Relaxed point defects in Ag2CdSnSeS3 (Cm)

Each is one defect in a periodic cell, named by the atoms that it adds and removes. Nearby atoms may have rearranged, and its site needn't be the most stable one. Unless it was free, the lattice is the bulk crystal's, which may come from another functional.

In in place of one Sn atom (Ag12Cd6InS18Se6Sn5, charge +1), relaxed in r2SCAN+rVV10:
48
Lattice="8.1808 -4.0459 -5.9978 -8.2478 4.0459 -6.0034 8.2143 8.0919 0.0028" pbc="T T T"
S 6.247 6.293 -10.622
S 1.895 2.105 -10.532
Cd 6.048 4.219 -9.201
In 5.536 0.515 -9.118
Sn 1.956 4.036 -9.061
Sn 6 8.163 -9.101
Cd 1.744 0.092 -8.973
S 8.179 3.914 -7.764
S 4.01 7.917 -7.754
S 3.835 -0.026 -7.562
S 0.011 4.008 -7.629
Se 12.213 3.994 -7.474
Se -4.197 4.081 -7.496
Se 3.993 4.086 -7.548
Se -0.179 8.082 -7.52
Se 7.868 8.085 -7.39
Ag 3.466 9.875 -6.433
Ag 8.177 -2.265 -6.057
Ag 4.273 1.917 -6.082
Ag 8.22 5.755 -6.069
Ag 4.129 -1.931 -5.979
Ag 12.447 1.805 -5.972
Ag 0 5.892 -6.016
Ag -4.269 6.302 -5.995
Ag 0.076 2.164 -5.929
Ag 4.168 6.208 -5.9
Ag 0.278 10.144 -5.891
Ag 8.288 2.603 -5.716
S -2.12 6.233 -4.718
S 2.184 1.86 -4.606
S 10.329 1.866 -4.59
S 10.238 6.132 -4.578
S 2.027 6.178 -4.591
S 6.157 -2.037 -4.549
S 6.174 2.134 -4.515
S 6.208 6.027 -4.521
S 2.22 10.084 -4.354
S -1.462 2.39 -3.87
Cd 2.049 4.013 -3.268
Cd 10.129 4.008 -3.178
Sn 2.066 -0.034 -3.104
Cd 6.168 0.026 -3.069
Sn 6.057 4.086 -3.057
Sn 2.053 8.044 -3.049
Cd 6.207 8.056 -2.967
Se -0.385 3.497 -2.144
S 4.05 4.074 -1.718
S 8.369 7.929 -1.615

In in place of one Sn atom (Ag32Cd16InS48Se16Sn15, charge -1), relaxed in r2SCAN+rVV10:
128
Lattice="0 16.1838 0 -16.4285 0 -0.0056 -8.1473 8.0919 11.9984" pbc="T T T"
Ag -16.396 1.845 0.005
Ag -12.293 2.205 0.034
Ag -4.067 2.176 0
Ag -12.282 5.884 0.012
Ag -4.067 5.897 0.01
Ag -8.183 9.96 0.006
Ag -12.29 13.981 0.024
Ag -4.06 13.976 0.02
Ag -16.391 14.326 0
Ag -8.185 14.341 0.048
Ag -8.177 1.822 0.055
S -10.257 1.97 1.415
S -14.371 5.984 1.445
S -10.254 6.162 1.449
S -14.369 10.214 1.442
S -6.146 10.212 1.449
S -10.262 14.222 1.422
S -2.043 1.938 1.458
S -14.384 2.126 1.459
S -6.126 2.128 1.461
S -6.147 5.992 1.45
S -2.037 6.16 1.459
S -10.261 10.026 1.45
S -2.044 10.027 1.453
S -14.382 14.082 1.462
S -6.128 14.08 1.459
S -2.035 14.257 1.454
Cd -10.272 4.004 2.85
Cd -10.27 12.179 2.85
Cd -2.061 4.04 2.906
Sn -14.402 4.055 2.921
Sn -6.188 4.058 2.918
Cd -14.378 8.098 2.877
Sn -10.295 8.092 2.906
Cd -6.175 8.1 2.889
Sn -2.079 8.094 2.917
Sn -14.399 12.143 2.915
Sn -6.186 12.145 2.916
Cd -2.061 12.144 2.894
Cd -14.34 16.194 2.928
In -10.304 16.188 2.916
Cd -6.216 16.193 2.923
Sn -2.084 16.186 2.923
S -16.373 4.06 4.325
S -8.159 4.084 4.308
S -12.266 8.093 4.306
S -4.049 8.101 4.314
S -16.374 12.137 4.313
S -8.155 12.116 4.308
S -4.057 16.184 4.309
S -12.3 16.192 4.357
Se -4.19 4.046 4.483
Se -12.391 4.052 4.464
Se -16.506 8.097 4.467
Se -8.298 8.088 4.471
Se -12.394 12.112 4.461
Se -4.183 12.138 4.477
Se -16.51 16.177 4.469
Se -8.271 16.189 4.494
Ag -16.36 5.91 6.016
Ag -8.143 5.906 6.018
Ag -20.467 6.225 5.994
Ag -12.257 6.218 5.988
Ag -20.46 9.948 6.011
Ag -12.248 9.927 6.01
Ag -16.364 10.276 6
Ag -8.149 10.258 5.997
Ag -16.356 13.988 6.004
Ag -8.166 14.009 5.963
Ag -20.485 14.322 5.999
Ag -12.264 14.303 5.969
Ag -20.473 18.021 6.001
Ag -12.246 18.036 6.002
Ag -16.358 18.344 5.984
Ag -8.148 18.355 5.957
S -10.229 5.985 7.449
S -14.324 6.168 7.449
S -14.329 10.031 7.448
S -6.119 10.031 7.447
S -18.443 14.072 7.439
S -10.234 14.059 7.434
S -6.132 14.263 7.447
S -18.438 18.303 7.442
S -10.215 18.319 7.435
S -18.443 5.992 7.457
S -6.113 6.168 7.452
S -18.434 10.195 7.461
S -10.221 10.203 7.454
S -14.335 14.259 7.456
S -14.337 18.124 7.454
S -6.122 18.126 7.451
Cd -10.244 16.187 8.849
Cd -18.465 8.088 8.931
Sn -14.368 8.099 8.917
Cd -10.247 8.088 8.896
Sn -6.147 8.1 8.919
Sn -18.474 12.139 8.911
Cd -14.362 12.148 8.892
Sn -10.265 12.14 8.915
Cd -6.134 12.151 8.882
Cd -18.458 16.185 8.885
Sn -14.374 16.191 8.919
Sn -6.156 16.193 8.914
Sn -18.473 20.232 8.912
Cd -14.359 20.229 8.893
Sn -10.26 20.233 8.917
Cd -6.13 20.229 8.891
S -16.327 8.096 10.327
S -8.124 8.097 10.313
S -20.449 12.143 10.301
S -12.235 12.14 10.317
S -16.343 16.189 10.324
S -8.134 16.189 10.304
S -20.445 20.234 10.308
S -12.232 20.233 10.317
Se -20.6 8.103 10.504
Se -12.369 8.085 10.486
Se -16.481 12.115 10.481
Se -8.262 12.13 10.476
Se -20.585 16.178 10.475
Se -12.359 16.18 10.464
Se -8.26 20.242 10.48
Se -16.479 20.252 10.48
Ag -24.541 14.313 11.981
Ag -16.33 14.294 11.993
Ag -24.542 18.037 11.99
Ag -20.432 18.362 11.992
Ag -12.222 18.352 11.993

One S vacancy (Ag12Cd6S17Se6Sn6, charge +2), relaxed in r2SCAN+rVV10:
47
Lattice="8.1808 -4.0459 -5.9978 -8.2478 4.0459 -6.0034 8.2143 8.0919 0.0028" pbc="T T T"
S 6.139 6.171 -10.523
Cd 6.092 4.096 -9.087
Sn 6.077 8.106 -9.082
Cd 1.973 -0.543 -8.74
Sn 1.912 4.988 -8.377
S 4.157 0.113 -7.739
S -0.08 3.881 -7.683
S 4.084 8.087 -7.7
Se 3.925 3.719 -7.578
S 8.197 4.013 -7.645
Se -0.056 8.11 -7.641
Se -0.173 0.091 -7.472
Se 8.072 0.069 -7.455
Se -4.353 3.905 -7.482
Se 12.145 4.084 -7.503
Ag 7.547 -2.283 -6.514
Ag -3.545 6.085 -6.409
Ag 3.96 6.022 -6.263
Ag 4.265 -1.766 -6.058
Ag 0.101 5.894 -6.13
Ag 12.359 1.942 -5.962
Ag 8.129 5.929 -6.023
Ag 0.005 10.174 -5.967
Ag 0.062 2.203 -5.87
Ag 8.28 2.247 -5.868
Ag 4.137 9.83 -5.913
Ag 4.137 1.688 -5.831
S 6.015 5.975 -4.674
S 10.275 6.355 -4.747
S -1.96 6.042 -4.574
S 6.206 -2.061 -4.49
S 2.074 2.01 -4.478
S -2.051 2.122 -4.541
S 6.177 2.13 -4.512
S 10.323 2.079 -4.48
S 2.053 6.057 -4.544
S 2.034 9.9 -4.547
Cd 10.304 4.363 -3.264
Cd 6.024 8.043 -3.184
Sn 1.946 0.04 -3.101
Cd 6.011 0.065 -3.067
Sn -2.032 4.084 -3.138
Sn 6.106 4.116 -3.123
Sn 1.967 7.966 -3.07
Cd 2.047 4.042 -2.98
S 8.166 7.876 -1.765
S 4.197 4.106 -1.618

One S vacancy (Ag12Cd6S17Se6Sn6), loosely relaxed in r2SCAN+rVV10:
47
Lattice="8.1808 -4.0459 -5.9978 -8.2478 4.0459 -6.0034 8.2143 8.0919 0.0028" pbc="T T T"
S 2.091 2.133 -10.645
S 6.112 6.15 -10.545
Cd 1.748 0.003 -9.383
Cd 6.185 3.94 -9.224
Sn 2.009 4.037 -9.126
Sn 6.065 8.069 -9.068
Sn 5.446 0.012 -8.894
S 8.249 4.037 -7.688
S 0.047 4.088 -7.733
S 4.083 8.071 -7.691
Se 7.821 0.003 -7.604
Se 4.049 3.955 -7.608
Se 12.266 4.126 -7.579
Se -0.1 0.042 -7.544
Se -4.21 4.043 -7.53
Se -0.162 8.031 -7.471
Ag 8.286 -2.085 -6.104
Ag 12.356 1.892 -6.079
Ag 8.331 2.074 -6.099
Ag 8.1 5.925 -6.069
Ag 4.129 6.152 -6.07
Ag -0.074 2.288 -6.039
Ag -3.926 6.268 -6.037
Ag 4.266 9.94 -6.017
Ag 0.01 10.22 -5.98
Ag 0.087 5.818 -5.913
Ag 4.07 2.365 -5.557
Ag 12.268 5.737 -5.559
S 10.314 1.944 -4.561
S 6.278 2.149 -4.55
S 2.123 9.994 -4.613
S 6.256 -2.12 -4.536
S 1.924 1.92 -4.528
S -2.027 2.208 -4.514
S -2 5.866 -4.546
S 6.126 5.995 -4.525
S 2.129 6.148 -4.512
S 10.111 6.164 -4.536
Cd 6.226 8.184 -3.187
Cd 6.141 0.026 -3.127
Cd 10.173 4.032 -3.088
Sn 2.035 8.1 -3.08
Sn 2.009 -0.005 -3.046
Cd 1.812 4.051 -3.043
Sn 6.099 4.071 -3.049
S 4.069 4.051 -1.731
S 8.264 8.061 -1.634

One S vacancy (Ag12Cd6S17Se6Sn6, charge +1, atomic moments summing to 0.7 μB), relaxed in r2SCAN+rVV10:
47
Lattice="8.1808 -4.0459 -5.9978 -8.2478 4.0459 -6.0034 8.2143 8.0919 0.0028" pbc="T T T"
S 2.132 2.136 -10.644
S 6.095 6.163 -10.559
Cd 1.494 -0.007 -9.546
Cd 6.182 3.981 -9.216
Sn 1.996 4.041 -9.127
Sn 5.987 8.072 -9.067
Sn 5.725 0.005 -8.958
S 8.241 4.037 -7.692
S 0.034 4.076 -7.724
S 4.035 8.071 -7.655
Se 4.044 3.945 -7.621
Se 12.252 4.144 -7.582
Se 8.046 8.075 -7.558
Se 7.933 0.01 -7.53
Se -4.22 4.042 -7.522
Se -0.184 8.096 -7.468
Ag 12.349 1.924 -6.085
Ag -0.022 2.21 -6.098
Ag 4.111 6.117 -6.062
Ag 8.297 -2.111 -6.032
Ag 8.31 2.129 -6.037
Ag 0.117 5.89 -5.991
Ag 8.098 5.887 -6.039
Ag -3.897 6.246 -6.024
Ag 4.313 9.955 -6.006
Ag 0.033 10.269 -5.926
Ag 4.033 2.377 -5.571
Ag 12.252 5.748 -5.56
S 10.315 1.951 -4.556
S 6.237 2.14 -4.551
S -1.94 5.903 -4.573
S 2.165 9.979 -4.633
S 6.233 -2.119 -4.533
S 1.903 1.918 -4.517
S -1.958 2.164 -4.536
S 6.103 5.992 -4.535
S 2.102 6.135 -4.518
S 10.1 6.164 -4.528
Cd 6.215 8.145 -3.158
Cd 6.126 0.021 -3.12
Cd 10.154 4.034 -3.08
Sn 6.087 4.069 -3.056
Sn 2.025 8.096 -3.085
Sn 1.993 -0.013 -3.032
Cd 1.893 4.041 -3.039
S 4.086 4.046 -1.692
S 0.038 -0.018 -1.62

One interstitial S atom (Ag12Cd6S19Se6Sn6, charge -2), relaxed in r2SCAN+rVV10:
49
Lattice="8.1808 -4.0459 -5.9978 -8.2478 4.0459 -6.0034 8.2143 8.0919 0.0028" pbc="T T T"
S 1.949 2.102 -10.51
S 6.112 6.417 -10.513
Cd 6.421 4.012 -9.394
Sn 1.994 4.133 -9.194
Sn 5.895 8.242 -8.999
Sn 5.933 -0.185 -8.946
Cd 1.89 0.181 -8.792
Se 4.121 4.078 -7.828
S 0.046 4.295 -7.751
S 3.838 8.265 -7.714
Se 12.049 3.973 -7.545
Se -4.279 4.06 -7.538
S 8.231 4.056 -7.535
S 4.072 0.027 -7.432
Se -0.338 0.167 -7.38
Se 7.921 -0.168 -7.325
Ag 3.787 6.221 -6.297
Ag 12.571 1.798 -6.169
Ag 3.712 2.163 -6.102
Ag 8.193 -2.505 -5.986
Ag 4.332 -2.094 -6.046
Ag -3.927 1.918 -5.953
Ag 8.173 2.118 -5.959
Ag -0.032 2.496 -6.029
Ag 8.17 5.993 -5.966
Ag -4.053 6.118 -5.806
Ag 0.445 5.565 -5.641
Ag 0.369 10.594 -5.612
S 0.209 8.074 -5.108
S 10.362 1.912 -4.757
S 5.92 2.092 -4.807
S 5.946 6.037 -4.813
S 10.325 6.222 -4.729
S -2.001 5.643 -4.511
S 6.212 -1.962 -4.428
S -1.951 1.939 -4.402
S 1.891 1.944 -4.437
S 2.499 5.824 -4.168
S 2.481 10.347 -4.211
Sn 5.933 4.063 -3.399
Cd 10.077 4.057 -3.384
Sn 1.821 8.096 -3.267
Sn 1.971 -0.089 -3.113
Cd 6.095 0.231 -3.102
Cd 5.996 7.866 -3.036
Cd 1.938 3.861 -2.723
Se 7.924 4.033 -1.975
S 8.219 7.825 -1.705
S 4.239 3.829 -1.62

One interstitial S atom (Ag12Cd6S19Se6Sn6), loosely relaxed in r2SCAN+rVV10:
49
Lattice="8.1808 -4.0459 -5.9978 -8.2478 4.0459 -6.0034 8.2143 8.0919 0.0028" pbc="T T T"
S 1.918 2.106 -10.487
S 6.196 6.122 -10.468
Cd 1.823 -0.052 -9.123
Cd 6.114 3.924 -9.094
Sn 1.987 4.078 -9.069
Sn 6.037 8.061 -9.032
S 7.493 1.109 -8.243
S 3.937 -0.065 -7.722
S -0.007 4.158 -7.703
S 8.247 4.197 -7.658
Se 12.181 3.988 -7.568
Se -4.259 4.103 -7.562
S 4.128 8.046 -7.573
Se -0.197 0.134 -7.477
Se 3.987 4.016 -7.509
Se -0.073 8.115 -7.509
Se 8.855 -0.134 -6.994
Ag -4.502 6.383 -6.227
Ag 4.018 -1.941 -6.07
Ag 4.179 1.8 -6.058
Ag 4.059 10.019 -6.055
Ag -0.035 10.351 -6.056
Ag 12.477 1.847 -5.971
Ag 0.035 2.362 -5.993
Ag 8.269 6.053 -6.001
Ag -0.209 5.951 -5.926
Ag 4.026 6.145 -5.918
Ag 8.02 -2.38 -5.845
Ag 8.425 2.506 -5.796
S -2.434 6.077 -4.794
S 2.08 1.926 -4.623
S -2.075 2.09 -4.631
S 6.227 2.103 -4.619
S 6.169 5.973 -4.619
S 1.924 6.149 -4.579
S 2.016 10.017 -4.594
S 5.985 -2.139 -4.496
S 10.456 2.01 -4.454
S 10.256 6.167 -4.51
Sn -2.483 4.085 -3.363
Cd 2.185 4.012 -3.179
Cd 6.085 8.065 -3.176
Sn 1.983 0.038 -3.104
Cd 6.136 0.019 -3.135
Sn 6.249 4.043 -3.15
Sn 1.986 8.089 -3.115
Cd 10.312 4.1 -3.021
S 4.293 4.176 -1.784
S -0.015 0.049 -1.742

One interstitial S atom (Ag12Cd6S19Se6Sn6, charge +2), loosely relaxed in r2SCAN+rVV10:
49
Lattice="8.1808 -4.0459 -5.9978 -8.2478 4.0459 -6.0034 8.2143 8.0919 0.0028" pbc="T T T"
S 1.994 2.204 -10.724
S 6.156 6.12 -10.554
Cd 1.57 0.023 -9.57
Sn 2.002 4.02 -9.119
Cd 6.168 4.014 -9.124
Sn 6.006 8.006 -9.038
S 8.271 4.01 -7.688
S 0.053 4.053 -7.698
Se 12.277 4.021 -7.618
S 4.051 7.999 -7.648
Se 8.047 8.097 -7.558
Se 8.207 0.003 -7.52
Se -4.184 4 -7.523
Se 4.031 3.981 -7.541
Se -0.138 8.099 -7.456
S 3.021 0.389 -7.361
S 4.84 -0.443 -7.245
Ag 0.219 2.211 -6.055
Ag 8.153 5.912 -6.104
Ag -4.088 6.208 -6.096
Ag 4.299 9.906 -6.078
Ag 8.11 -2.202 -6.044
Ag 12.354 1.947 -5.978
Ag 8.291 2.175 -5.981
Ag 0.001 5.899 -5.999
Ag 4.085 6.138 -5.992
Ag 4.207 1.889 -5.873
Ag 0.098 10.296 -5.908
Ag 12.217 5.719 -5.662
S -1.899 2.054 -4.651
S -2.099 5.965 -4.593
S 6.15 5.955 -4.591
S 2.212 9.979 -4.624
S 6.173 -2.18 -4.468
S 2.123 1.941 -4.45
S 10.307 1.949 -4.528
S 6.219 2.13 -4.542
S 2.032 6.132 -4.55
S 10.106 6.122 -4.507
Sn -1.824 4.006 -3.251
Cd 6.246 8.064 -3.174
Cd 6.171 -0.025 -3.101
Cd 10.192 4.026 -3.056
Cd 2.162 4.079 -3.063
Sn 6.163 4.094 -3.054
Sn 2.038 8.082 -3.111
Sn 2.046 -0.054 -3.035
S 8.281 8.052 -1.651
S 4.227 4.102 -1.632

One interstitial S atom (Ag12Cd6S19Se6Sn6, charge -1, atomic moments summing to 0.8 μB), relaxed in r2SCAN+rVV10:
49
Lattice="8.1808 -4.0459 -5.9978 -8.2478 4.0459 -6.0034 8.2143 8.0919 0.0028" pbc="T T T"
S 1.949 2.149 -10.527
S 6.02 6.342 -10.54
Cd 6.284 4.028 -9.151
Sn 2.006 4.096 -9.097
Sn 5.998 8.215 -9.074
Cd 1.992 0.139 -8.966
Se -0.228 8.078 -7.847
S 0.047 4.144 -7.653
S 4 8.232 -7.706
S 4.102 -0.037 -7.554
Se 4.073 4.021 -7.643
Se 12.063 4.036 -7.582
Se 8.033 -0.026 -7.476
S 8.265 4.043 -7.46
Se -4.24 4.074 -7.519
Se 8 8.111 -7.507
Ag 4.009 6.256 -6.227
Ag 12.379 1.868 -6.123
Ag -0.052 2.223 -6.069
Ag 8.189 -2.231 -6.035
Ag 4.19 -1.999 -5.989
Ag 3.879 1.935 -6.026
Ag 4.246 10.01 -5.959
Ag 8.183 2.13 -5.901
Ag 0.195 5.841 -5.865
Ag 8.164 5.958 -5.916
Ag -4.119 6.197 -5.898
Ag 0.15 10.295 -5.887
S 0.031 8.077 -4.89
S 6.004 2.064 -4.687
S 6.017 6.046 -4.672
S 10.314 1.906 -4.627
S 10.28 6.197 -4.621
S 6.191 -1.977 -4.502
S 1.925 1.889 -4.494
S -1.976 1.955 -4.457
S -2.109 5.745 -4.522
S 2.33 5.91 -4.404
S 2.294 10.271 -4.426
Sn 6.016 4.05 -3.304
Cd 10.206 4.051 -3.255
Sn 1.837 8.094 -3.217
Sn 2.002 -0.06 -3.064
Cd 6.146 0.124 -3.067
Sn -2.166 3.898 -3.025
Cd 6.07 7.959 -3.005
Cd 2.036 3.901 -2.942
S 4.221 3.946 -1.655
S 8.253 7.984 -1.627

One interstitial S atom (Ag12Cd6S19Se6Sn6, charge +1, atomic moments summing to 0.7 μB), loosely relaxed in r2SCAN+rVV10:
49
Lattice="8.1808 -4.0459 -5.9978 -8.2478 4.0459 -6.0034 8.2143 8.0919 0.0028" pbc="T T T"
S 2.059 2.189 -10.765
S 5.972 6.188 -10.506
Cd 1.533 -0.036 -9.681
Cd 6.228 3.995 -9.252
Sn 1.985 4.033 -9.19
Cd 1.982 8.069 -8.962
Sn 6.027 8.068 -8.981
S 3.979 -0.228 -8.53
Se 4.058 3.925 -7.707
S 0.065 4.046 -7.746
S 8.255 4.025 -7.725
Se 12.248 4.259 -7.603
Se 8.156 7.968 -7.608
Se -4.234 3.963 -7.509
S 4.102 8.091 -7.546
Se 7.954 0.121 -7.363
Se -0.162 8.112 -7.44
S 3.683 0.076 -6.598
Ag 0.314 2.063 -6.255
Ag 12.299 2.088 -6.166
Ag 0.377 5.891 -6.09
Ag 4.085 6.006 -6.127
Ag 8.148 -2.146 -6
Ag 8.057 5.824 -6.013
Ag -3.908 6.112 -6.028
Ag -0.248 10.337 -5.991
Ag 8.3 2.362 -5.859
Ag 4.249 9.975 -5.838
Ag 3.968 2.433 -5.643
Ag 12.166 5.832 -5.502
S 1.967 9.865 -4.805
S -1.798 2.092 -4.728
S -1.821 5.977 -4.724
S 10.346 2.005 -4.526
S 6.173 2.182 -4.498
S 6.064 5.986 -4.526
S 6.175 -2.135 -4.449
S 2.18 6.071 -4.424
S 10.003 6.129 -4.413
S 1.904 2.04 -4.325
Sn -1.84 4.04 -3.294
Cd 6.18 8.154 -3.205
Cd 6.119 0.05 -3.101
Sn 2.039 8.114 -3.127
Sn 1.971 0.006 -2.995
Sn 6.114 4.093 -3.012
Cd 2 4.104 -2.804
S -0.023 0.038 -1.641
S 4.193 4.052 -1.544

One Cd vacancy (Ag12Cd5S18Se6Sn6, charge -2), relaxed in r2SCAN+rVV10:
47
Lattice="8.1808 -4.0459 -5.9978 -8.2478 4.0459 -6.0034 8.2143 8.0919 0.0028" pbc="T T T"
S 6.082 6.163 -10.525
S 2.012 2.007 -10.408
Sn 1.964 3.991 -9.129
Cd 6.105 4.045 -9.084
Sn 6.002 0 -9.025
Sn 6.15 8.096 -9.019
Se 0.094 0.012 -7.795
S 3.951 -0.006 -7.847
S 0.012 4.067 -7.668
S 4.124 8.141 -7.659
S 8.231 4.038 -7.648
Se 8.081 -0.063 -7.518
Se -4.237 4.049 -7.516
Se 3.956 4.047 -7.517
Se 12.176 4.039 -7.522
Se -0.139 8.145 -7.516
Ag 4.098 -1.742 -6.084
Ag 4.104 1.728 -6.091
Ag -0.03 2.014 -6.123
Ag 8.172 6.107 -6.125
Ag 12.294 1.859 -5.991
Ag 8.198 2.129 -6.01
Ag 0.018 5.94 -5.994
Ag 4.105 6.244 -6.01
Ag 8.277 -2.205 -5.88
Ag -4.196 6.233 -5.897
Ag 4.033 9.953 -5.887
Ag 0.08 10.295 -5.88
S 6.085 -2.135 -4.556
S 2.034 1.918 -4.57
S -2.024 2.135 -4.554
S 6.109 2.106 -4.555
S 6.167 5.994 -4.551
S 10.228 6.175 -4.566
S 10.234 1.967 -4.515
S -2.05 5.974 -4.533
S 2.053 6.131 -4.516
S 2.053 10.134 -4.404
Sn 2.002 0.001 -3.077
Cd 6.144 -0.03 -3.106
Cd 2.023 4.012 -3.097
Sn 6.115 4.048 -3.092
Cd 10.257 4.083 -3.092
Sn 1.996 8.15 -3.123
Cd 6.13 8.125 -3.097
S 4.158 4.009 -1.665
S 0.04 -0.005 -1.648

One Cd vacancy (Ag12Cd5S18Se6Sn6), relaxed in r2SCAN+rVV10:
47
Lattice="8.1808 -4.0459 -5.9978 -8.2478 4.0459 -6.0034 8.2143 8.0919 0.0028" pbc="T T T"
S 6.149 6.179 -10.556
S 1.462 1.616 -9.875
Sn 6.188 8.211 -9.225
Cd 2.158 7.958 -9.072
Cd 5.934 4.135 -9.021
Sn 1.742 3.947 -8.875
Se 0.464 0.408 -8.282
S 3.991 -0.005 -7.918
S 8.149 4.139 -7.711
S 4.337 8.06 -7.663
Se -0.037 8.162 -7.558
Se 8.157 -0.017 -7.488
Se 12.137 3.94 -7.452
S -0.206 4.176 -7.483
Se -4.336 3.833 -7.443
Se 3.825 3.952 -7.419
Ag 3.935 -1.774 -6.255
Ag -3.622 6.015 -6.294
Ag 4.17 1.597 -6.051
Ag 0.034 2.052 -6.117
Ag 8.186 2.26 -6.044
Ag 4.038 6.195 -5.994
Ag 8.135 -2.175 -5.944
Ag 12.274 1.803 -5.878
Ag -0.109 6.151 -5.837
Ag 4.087 9.715 -5.788
Ag 0.189 10.234 -5.838
Ag 8.293 5.503 -5.703
S 5.955 -2.016 -4.664
S 2.072 1.834 -4.56
S 10.172 1.725 -4.485
S -1.952 2.052 -4.537
S 6.132 2.104 -4.534
S 6.123 5.99 -4.544
S 2.016 6.118 -4.497
S 10.338 6.081 -4.481
S -2.131 6.01 -4.376
S 2.136 10.105 -4.353
Cd 6.01 -0.003 -3.07
Cd 2.071 3.957 -3.123
Sn 6.159 4.046 -3.071
Sn 2 8.12 -3.089
Sn 1.938 -0.052 -3.035
Sn -2.1 3.965 -3.008
Cd 6.09 8.086 -3.026
S 4.194 4.01 -1.635
S 8.213 8.033 -1.589

One Cd vacancy (Ag12Cd5S18Se6Sn6, charge +2), loosely relaxed in r2SCAN+rVV10:
47
Lattice="8.1808 -4.0459 -5.9978 -8.2478 4.0459 -6.0034 8.2143 8.0919 0.0028" pbc="T T T"
S 5.955 6.103 -10.684
S 1.834 1.623 -10.343
Sn 6.229 8.069 -9.298
Cd 5.909 4.069 -9.118
Se 1.102 -0.052 -9.033
Sn 10.079 4.146 -8.999
Cd 2.185 7.909 -9.013
Sn 6.087 -0.019 -8.908
Sn 1.865 3.841 -8.939
S 4.057 0.079 -7.722
S -0.167 3.64 -7.654
S 8.062 4.384 -7.69
S 4.392 8.027 -7.651
Se 8.215 0.107 -7.489
Se -0.007 7.907 -7.471
Se -4.345 4.004 -7.449
Se 3.876 3.959 -7.411
Se 12.066 4.095 -7.446
Ag 3.954 -1.697 -6.063
Ag 8.165 2.416 -6.093
Ag -0.073 5.598 -6.053
Ag 8.177 -2.052 -6.021
Ag 12.02 1.881 -6.008
Ag -3.89 6.111 -5.979
Ag 4.009 6.208 -5.971
Ag 4.245 9.941 -6.027
Ag -0.075 10.044 -5.992
Ag 4.271 1.744 -5.916
Ag 0.004 2.413 -5.546
Ag 8.244 5.553 -5.547
S 6.049 -2.095 -4.673
S 1.932 6.32 -4.556
S 10.089 1.7 -4.451
S 2.135 1.879 -4.491
S 6.045 5.918 -4.456
S -2.144 2.053 -4.381
S 6.239 2.088 -4.448
S -2.01 5.947 -4.431
S 10.331 6.063 -4.392
S 1.881 10.414 -4.378
Cd 5.957 -0.061 -3.12
Cd 2.111 4.098 -3.146
Sn 1.893 -0.034 -3
Sn 6.161 3.994 -2.956
Cd 6.065 8.006 -2.98
S 4.157 3.981 -1.578
S 8.177 8.04 -1.558

One Se vacancy (Ag12Cd6S18Se5Sn6, charge +2), relaxed in r2SCAN+rVV10:
47
Lattice="8.1808 -4.0459 -5.9978 -8.2478 4.0459 -6.0034 8.2143 8.0919 0.0028" pbc="T T T"
S 1.881 2.145 -10.642
S 5.914 6.195 -10.551
Cd 2.549 0.026 -9.519
Cd 6.038 4.057 -9.163
Sn 1.96 4.031 -9.092
Cd 2.124 8.1 -9.049
Sn 6.231 8.094 -8.994
S -0.051 3.839 -7.752
S 4.24 0.049 -7.684
S 8.176 4.223 -7.736
Se 12.17 4.037 -7.575
S 4.21 8.086 -7.586
Se 8.211 0.015 -7.497
Se 3.948 4.041 -7.529
Se -4.248 4.055 -7.493
Se -0.044 8.067 -7.524
Ag 3.978 -1.872 -6.105
Ag 8.226 2.313 -6.094
Ag -0.04 5.775 -6.148
Ag 4.177 1.909 -5.968
Ag 12.167 1.861 -6.036
Ag 4.009 6.226 -5.956
Ag 3.98 9.951 -5.954
Ag -0.267 10.224 -5.997
Ag 7.962 -2.163 -5.943
Ag -4.102 6.193 -5.908
Ag 0.019 2.448 -5.764
Ag 8.26 5.62 -5.749
S 5.933 -2.151 -4.551
S 2.092 1.914 -4.56
S -2.127 2.108 -4.567
S 6.225 2.112 -4.558
S -2.009 5.969 -4.563
S 6.109 5.973 -4.576
S 1.941 6.141 -4.565
S 1.862 10.037 -4.604
S 10.202 1.961 -4.528
S 10.297 6.174 -4.504
Cd 6.053 -0.015 -3.157
Sn -1.943 4.045 -3.079
Cd 2.153 4.041 -3.106
Sn 6.187 4.038 -3.076
Sn 1.98 8.095 -3.125
Cd 6.161 8.081 -3.121
Sn 1.985 0.028 -3.022
S 0.009 0.009 -1.633
S 4.241 4.004 -1.638

One Se vacancy (Ag12Cd6S18Se5Sn6), loosely relaxed in r2SCAN+rVV10:
47
Lattice="8.1808 -4.0459 -5.9978 -8.2478 4.0459 -6.0034 8.2143 8.0919 0.0028" pbc="T T T"
S 1.914 2.148 -10.61
S 5.997 6.265 -10.52
Cd 2.421 0.004 -9.459
Cd 6.021 4.141 -9.216
Sn 1.948 4.044 -9.069
Cd 2.164 8.082 -9.071
Sn 6.592 8.082 -8.812
S 8.154 4.176 -7.752
S 4.157 -0.014 -7.674
S -0.063 3.916 -7.728
S 4.272 8.093 -7.723
Se -0.071 8.087 -7.56
Se 8.145 0.013 -7.507
Se 3.953 4.036 -7.528
Se 12.154 4.019 -7.547
Se -4.269 4.073 -7.523
Ag 8.173 2.296 -6.085
Ag -0.049 5.842 -6.104
Ag 4.003 6.292 -6.062
Ag 4.035 9.916 -6.076
Ag 8.03 -2.207 -5.977
Ag 4.116 -1.923 -6.021
Ag 4.164 1.869 -6.01
Ag -4.118 6.241 -5.971
Ag -0.2 10.267 -6.001
Ag 12.232 1.871 -5.95
Ag 0.004 2.554 -5.696
Ag 8.198 5.515 -5.698
S 2.085 1.913 -4.564
S -2.149 2.119 -4.552
S 6.045 5.958 -4.559
S 1.969 6.161 -4.568
S 1.944 10.009 -4.627
S 6.053 -2.208 -4.496
S 10.155 1.927 -4.53
S 6.17 2.104 -4.53
S -2.058 5.982 -4.547
S 10.267 6.166 -4.548
Cd 6.054 -0.083 -3.192
Sn 1.971 -0.007 -3.066
Sn 6.131 4.032 -3.057
Sn -2.026 4.057 -3.071
Cd 2.081 4.051 -3.125
Sn 1.982 8.1 -3.105
Cd 6.116 8.074 -3.121
S -0.001 0.002 -1.68
S 4.161 4.055 -1.654
